Relaxed surfaces of ScTiO (P3m1)

Miller indices refer to the conventional cell with roughly a = 3.1 Å, c = 4.9 Å. A slab's termination, or an adsorbate's site, needn't be the most stable one. Unless it was free, the lattice is the bulk crystal's, which may come from another functional.

A (11-20) slab with Sc4 beyond the crystal's formula (O6Sc10Ti6, net moment 3 μB), relaxed in r2SCAN:
22
Lattice="4.9948 0 0 0 5.3327 0 0 0 28.7548" pbc="T T F"
Sc 1.014 1.05 8.914
Sc 3.6 4.105 8.977
O 4.787 5.272 10.41
Sc 1.076 3.508 10.558
Ti 3.566 1.666 10.655
Sc 1.107 0.806 11.993
O 4.811 2.57 12.136
Ti 3.605 4.353 12.058
Ti 3.576 1.67 13.608
Sc 1.137 3.485 13.599
O 4.834 5.252 13.628
O 4.834 2.586 15.127
Ti 3.576 4.336 15.146
Sc 1.137 0.819 15.156
O 4.811 5.236 16.619
Ti 3.605 1.686 16.696
Sc 1.107 3.472 16.762
Ti 3.566 4.332 18.1
Sc 1.076 0.841 18.196
O 4.787 2.606 18.344
Sc 3.6 1.438 19.778
Sc 1.014 3.717 19.841

A (11-20) slab with Sc10Ti2 beyond the crystal's formula (O10Sc20Ti12, net moment 5.6 μB), relaxed in r2SCAN:
42
Lattice="5.3327 0 0 0 9.9896 0 0 0 28.7548" pbc="T T F"
Sc 1.156 3.78 8.767
Sc 4.078 6.42 8.891
Sc 1.056 9.056 8.889
Sc 4.08 1.383 8.975
O 5.256 0.194 10.42
Sc 3.507 3.944 10.523
Sc 3.509 8.89 10.549
Ti 1.661 1.411 10.649
Ti 1.629 6.388 10.61
Sc 0.811 3.868 12.01
Sc 0.804 8.879 11.979
O 2.572 0.17 12.139
Ti 4.348 1.378 12.054
O 2.553 5.176 12.117
Ti 4.311 6.392 12.104
O 5.243 0.152 13.625
Ti 1.666 1.416 13.606
Sc 3.467 3.86 13.588
O 5.217 5.164 13.647
Ti 1.632 6.379 13.589
Sc 3.479 8.84 13.599
O 2.576 0.152 15.129
Ti 4.332 1.416 15.149
O 2.55 5.164 15.108
Sc 0.8 3.86 15.167
Ti 4.298 6.379 15.166
Sc 0.813 8.84 15.156
O 5.238 0.17 16.616
O 5.219 5.176 16.637
Ti 1.681 1.378 16.701
Sc 3.477 3.868 16.745
Ti 1.644 6.392 16.651
Sc 3.47 8.879 16.776
Ti 4.327 1.411 18.106
Ti 4.296 6.388 18.144
Sc 0.841 3.944 18.231
Sc 0.843 8.89 18.206
O 2.589 0.194 18.335
Sc 1.414 1.383 19.78
Sc 1.412 6.42 19.864
Sc 3.722 9.056 19.866
Sc 3.822 3.78 19.988

A (11-20) slab with Sc8O2 beyond the crystal's formula (O12Sc18Ti10, net moment 3.9 μB), relaxed in r2SCAN:
40
Lattice="5.3327 0 0 0 9.9896 0 0 0 27.2153" pbc="T T F"
Sc 1.062 4.076 8.922
Sc 1.013 8.918 8.901
Sc 4.144 1.446 8.96
Sc 4.072 6.308 8.961
O 2.545 0.217 9.181
O 5.262 0.195 10.39
O 5.251 5.209 10.434
Sc 3.524 8.876 10.523
Ti 1.649 1.484 10.602
Sc 3.5 3.882 10.584
Ti 1.652 6.476 10.653
Sc 0.793 3.929 12.003
Sc 0.81 8.907 12.02
O 2.586 0.196 12.077
Ti 4.36 1.423 12.084
O 2.561 5.198 12.136
Ti 4.337 6.404 12.05
O 5.272 0.189 13.608
Ti 1.686 1.437 13.608
Sc 3.496 3.87 13.608
O 5.239 5.186 13.608
Ti 1.639 6.435 13.608
Sc 3.497 8.865 13.608
O 2.586 0.196 15.138
Ti 4.36 1.423 15.131
O 2.561 5.198 15.079
Sc 0.793 3.929 15.212
Ti 4.337 6.404 15.165
Sc 0.81 8.907 15.195
Ti 1.649 1.484 16.613
Sc 3.5 3.882 16.631
Ti 1.652 6.476 16.562
Sc 3.524 8.876 16.692
O 5.262 0.195 16.825
O 5.251 5.209 16.782
O 2.545 0.217 18.034
Sc 4.144 1.446 18.255
Sc 1.062 4.076 18.294
Sc 4.072 6.308 18.254
Sc 1.013 8.918 18.315
